Relaxed structures from a DFT study of one Ru atom on free-standing graphene with a divacancy whose 4 rim atoms are replaced by N and O in turn

They can include metastable forms and reference structures, such as a clean host or a free molecule. Learned potentials proposed many of the starting structures, and made any amorphous part.

A slab (C66N2O2Ru, net moment 4 μB), relaxed in r2SCAN+rVV10:
71
Lattice="14.7285 0 0 -7.3642 12.7552 0 0 0 14" pbc="T T F"
O 7.102 10.521 5.881
C 6.561 10.213 7.049
Ru 7.936 11.708 7.22
C 5.373 10.976 7.465
N 5.461 12.308 7.456
C 6.712 8.837 7.554
C 11.713 0.288 7.741
C 7.966 8.193 7.676
C 9.199 8.94 7.748
C 11.753 1.737 7.841
C 7.987 6.765 7.824
C 5.516 8.138 7.794
C 4.233 10.252 7.807
C -5.495 10.377 7.758
C 10.501 2.467 7.898
C 12.946 2.494 7.912
C 10.468 3.894 7.91
C 9.232 4.619 7.914
C 11.68 4.614 7.925
C -3.061 6.043 7.939
C 6.767 6.039 7.902
C 9.218 6.047 7.874
C 5.529 6.728 7.932
C 10.439 6.767 7.887
C -4.306 8.2 7.88
C 4.272 8.838 7.866
C 3.045 10.978 7.947
C 3.09 12.392 7.902
C 9.235 0.361 7.99
O -0.578 1.824 7.979
C 9.253 1.777 7.953
C 0.629 2.483 8.044
C 8.019 2.492 7.996
C -1.813 3.902 7.954
C 5.549 3.912 8.05
C 8.007 3.911 7.958
C -0.591 4.615 8.021
C 6.776 4.621 7.976
C -0.603 6.026 8.043
C 4.305 6.019 8.031
C -1.834 6.745 8.004
C 3.065 8.14 8.014
C -1.841 8.164 8.035
C -3.065 8.887 7.985
C -3.046 10.306 8.036
C -4.26 11.027 7.978
N 1.878 0.34 8.054
C 4.328 0.384 8.118
C 6.78 0.371 8.095
C 1.84 1.725 8.083
C 4.32 1.795 8.119
C 6.785 1.788 8.063
C 3.07 2.474 8.112
C 5.551 2.498 8.087
C 0.636 3.888 8.057
C 3.08 3.891 8.101
C 1.859 4.601 8.09
C 4.312 4.604 8.072
C 1.849 6.019 8.088
C 0.623 6.733 8.083
C 3.073 6.722 8.055
C 0.615 8.15 8.096
C -0.609 8.867 8.092
C 1.838 8.856 8.071
C -0.603 10.285 8.111
C 1.828 10.272 8.06
C -1.82 11.003 8.103
C 0.62 10.993 8.098
C -1.813 12.42 8.115
C 0.641 12.414 8.072
C -4.267 12.455 8.069

A slab (C66N2O2Ru, net moment 1 μB), relaxed in r2SCAN+rVV10:
71
Lattice="14.7285 0 0 -7.3642 12.7552 0 0 0 14" pbc="T T F"
C 4.305 4.609 6.944
C 1.822 6.043 6.945
C 4.281 6.011 6.938
C 3.049 6.725 6.938
C 5.508 6.693 6.946
C 3.025 8.127 6.945
C 6.731 0.348 6.98
C 9.209 0.327 6.987
C 11.696 0.258 7.013
C 4.265 0.377 6.992
N 1.862 0.473 7.03
C 9.237 1.743 6.988
C 11.746 1.706 7.011
C 1.873 1.84 7.003
C 4.3 1.791 6.978
C 6.758 1.76 6.974
O -0.54 1.888 7.039
C 10.485 2.434 6.996
C 3.09 2.531 6.976
C 5.533 2.478 6.966
C 8.001 2.457 6.976
C 12.917 2.5 7.014
C 0.677 2.584 7.003
C -1.828 3.899 6.997
C 3.075 3.93 6.954
C 5.527 3.89 6.953
C 7.99 3.869 6.971
C 10.454 3.857 6.989
C 0.628 3.955 6.979
C -0.617 4.639 6.983
C 1.853 4.642 6.955
C 6.757 4.583 6.957
C 9.217 4.572 6.978
C 11.662 4.594 6.989
C -3.083 6.016 6.984
C -0.638 6.039 6.971
C 6.74 5.989 6.956
C 9.202 5.989 6.978
C -1.872 6.746 6.978
C 0.59 6.746 6.955
C 7.968 6.696 6.972
C 10.413 6.72 6.984
C -4.332 8.142 6.99
C 5.477 8.094 6.957
C 7.947 8.097 6.986
C -1.888 8.164 6.978
C 0.573 8.153 6.957
C 1.802 8.845 6.954
C 4.255 8.806 6.957
C 6.702 8.781 6.982
C 9.158 8.837 6.999
C -3.124 8.879 6.99
C -0.66 8.867 6.971
C -5.587 10.236 7.016
C 4.24 10.204 6.978
C 6.653 10.151 7.007
C -3.155 10.302 6.996
C -0.671 10.279 6.977
C 1.797 10.258 6.967
O 7.87 10.848 7.043
C 3.03 10.945 6.979
C 5.457 10.896 7.006
C -4.417 11.03 7.012
C -1.907 10.992 6.988
C 0.572 10.976 6.974
N 5.468 12.263 7.032
C -1.879 12.409 6.986
C 0.598 12.388 6.98
C 3.065 12.359 6.993
C -4.366 12.478 7.013
Ru 7.347 12.746 7.062

A slab (C66N2O2Ru, net moment 1 μB), relaxed in r2SCAN+rVV10:
71
Lattice="14.7285 0 0 -7.3642 12.7552 0 0 0 14" pbc="T T F"
Ru -0.001 0 0.042
C 9.224 0.337 0.019
C 11.712 0.268 0.027
C 4.281 0.386 0.021
C 6.747 0.358 0.017
N 1.877 0.482 0.034
C 11.762 1.716 0.026
C 1.889 1.85 0.026
C 4.316 1.801 0.018
C 6.774 1.77 0.016
C 9.252 1.753 0.019
O -0.525 1.898 0.037
C 10.5 2.444 0.021
C 3.106 2.542 0.019
C 5.549 2.488 0.015
C 8.017 2.467 0.016
C 12.933 2.51 0.028
C 0.693 2.594 0.027
C -1.812 3.909 0.023
C 3.091 3.94 0.014
C 5.543 3.9 0.012
C 8.006 3.879 0.015
C 10.47 3.867 0.019
C 0.643 3.965 0.02
C -0.601 4.649 0.02
C 4.321 4.619 0.011
C 6.773 4.593 0.012
C 9.233 4.582 0.017
C 11.677 4.604 0.02
C 1.869 4.652 0.014
C -3.067 6.025 0.018
C -0.622 6.049 0.016
C 4.297 6.02 0.009
C 6.755 5.999 0.012
C 9.218 5.999 0.016
C 1.838 6.053 0.011
C 3.065 6.735 0.01
C 5.523 6.703 0.011
C 7.983 6.706 0.016
C 10.428 6.73 0.018
C -1.857 6.756 0.017
C 0.606 6.756 0.013
C 3.04 8.137 0.011
C 5.492 8.103 0.013
C 7.963 8.106 0.019
C -4.316 8.152 0.019
C -1.872 8.174 0.017
C 0.589 8.163 0.013
C 4.27 8.816 0.013
C 6.718 8.791 0.019
C 9.173 8.847 0.022
C -3.109 8.889 0.019
C -0.645 8.877 0.015
C 1.818 8.855 0.012
C -5.571 10.246 0.027
C 4.256 10.214 0.018
C 6.669 10.161 0.025
C -3.139 10.312 0.021
C -0.656 10.289 0.016
C 1.813 10.268 0.015
C 5.472 10.906 0.025
O 7.886 10.858 0.034
C -4.401 11.04 0.026
C -1.891 11.002 0.019
C 0.587 10.986 0.016
C 3.046 10.954 0.018
N 5.484 12.273 0.033
C -1.863 12.419 0.019
C 0.614 12.398 0.017
C 3.08 12.369 0.021
C -4.35 12.488 0.027

A slab (C66N2O2Ru, net moment 3 μB), relaxed in r2SCAN+rVV10:
71
Lattice="14.7285 0 0 -7.3642 12.7552 0 0 0 14" pbc="T T F"
Ru -0.001 0 7.001
C 9.225 0.337 6.995
C 11.712 0.268 6.996
C 4.281 0.386 7.002
C 6.747 0.358 6.997
N 1.877 0.482 7.008
C 11.762 1.716 6.998
C 1.889 1.85 7.01
C 4.316 1.801 7.002
C 6.774 1.77 6.995
C 9.252 1.753 6.993
O -0.525 1.898 7.011
C 10.5 2.444 6.994
C 3.106 2.542 7.007
C 5.549 2.488 6.997
C 8.017 2.467 6.992
C 12.933 2.51 7.003
C 0.693 2.594 7.012
C -1.812 3.909 7.004
C 3.091 3.94 7.006
C 5.543 3.9 6.996
C 8.006 3.879 6.99
C 10.47 3.867 6.993
C 0.644 3.965 7.011
C -0.601 4.649 7.008
C 4.321 4.619 7
C 6.773 4.593 6.991
C 9.233 4.582 6.99
C 11.677 4.604 6.998
C 1.869 4.652 7.01
C -3.067 6.025 6.997
C -0.622 6.049 7.007
C 4.297 6.02 6.999
C 6.755 5.999 6.99
C 9.218 5.999 6.989
C 1.838 6.053 7.008
C 3.065 6.735 7.003
C 5.523 6.703 6.993
C 7.983 6.706 6.988
C 10.429 6.73 6.993
C -1.857 6.756 7.002
C 0.606 6.756 7.008
C 3.041 8.136 7.001
C 5.492 8.103 6.992
C 7.963 8.106 6.988
C -4.316 8.152 6.994
C -1.872 8.174 7.002
C 0.589 8.163 7.005
C 4.27 8.816 6.996
C 6.718 8.791 6.989
C 9.173 8.847 6.991
C -3.109 8.889 6.998
C -0.645 8.877 7.003
C 1.818 8.855 7.003
C -5.571 10.246 6.994
C 4.256 10.214 6.995
C 6.669 10.161 6.99
C -3.139 10.312 6.999
C -0.656 10.289 7.001
C 1.813 10.268 7
C 5.473 10.906 6.992
O 7.886 10.858 6.99
C -4.401 11.04 6.999
C -1.891 11.002 7
C 0.587 10.986 7
C 3.046 10.955 6.997
N 5.484 12.273 6.994
C -1.863 12.419 6.999
C 0.614 12.398 6.997
C 3.081 12.369 6.996
C -4.35 12.488 7.003

A slab (C66N2O2Ru), relaxed in r2SCAN+rVV10:
71
Lattice="14.7285 0 0 -7.3642 12.7552 0 0 0 14" pbc="T T F"
O -5.922 10.648 5.968
C -5.48 10.324 7.202
Ru 7.728 11.708 7.162
N 1.83 0.337 7.636
C 9.176 8.88 7.588
C -4.264 11.04 7.6
C -4.326 8.176 7.692
C 7.965 8.186 7.749
C -3.083 8.881 7.723
C -3.072 10.311 7.737
C -4.305 12.436 7.714
C 1.8 1.719 7.8
O -0.61 1.837 7.788
C 0.601 2.488 7.823
C 12.919 2.496 7.833
C -1.841 3.906 7.836
C 11.654 4.609 7.835
C -3.083 6.034 7.814
C 9.194 6.037 7.819
C -1.862 6.74 7.832
C 7.968 6.756 7.839
C 10.414 6.752 7.781
C -1.871 8.166 7.82
C 11.715 0.288 7.932
C 4.29 0.376 7.856
C 11.729 1.74 7.878
C 4.285 1.786 7.899
C 6.753 1.782 7.945
C 9.226 1.775 7.934
C 3.033 2.467 7.888
C 5.516 2.491 7.936
C 7.992 2.486 7.934
C 10.473 2.464 7.891
C 0.61 3.892 7.877
C 3.047 3.885 7.934
C 5.517 3.909 7.948
C 7.981 3.906 7.908
C 10.44 3.887 7.858
C -0.618 4.617 7.86
C 1.83 4.601 7.926
C 6.747 4.62 7.93
C 9.205 4.607 7.863
C -0.63 6.027 7.877
C 6.743 6.037 7.917
C 0.598 6.733 7.933
C -0.636 8.867 7.907
C 6.717 8.896 7.877
C -0.634 10.282 7.935
C 6.634 10.299 7.865
C -1.85 11.001 7.872
N 5.49 12.321 7.928
C -1.849 12.417 7.9
C 6.748 0.369 7.95
C 9.213 0.356 7.973
C 4.283 4.601 7.958
C 1.819 6.019 7.958
C 4.28 6.02 7.978
C 3.045 6.723 7.996
C 5.506 6.736 7.959
C 0.587 8.149 7.96
C 3.034 8.134 8.028
C 5.5 8.157 7.976
C 4.256 8.84 8.031
C 1.809 8.852 8.017
C 4.21 10.249 8.032
C 1.796 10.271 8.023
C 0.589 10.991 7.989
C 3.016 10.976 8.027
C 5.404 10.965 7.982
C 0.612 12.411 7.978
C 3.07 12.389 7.989
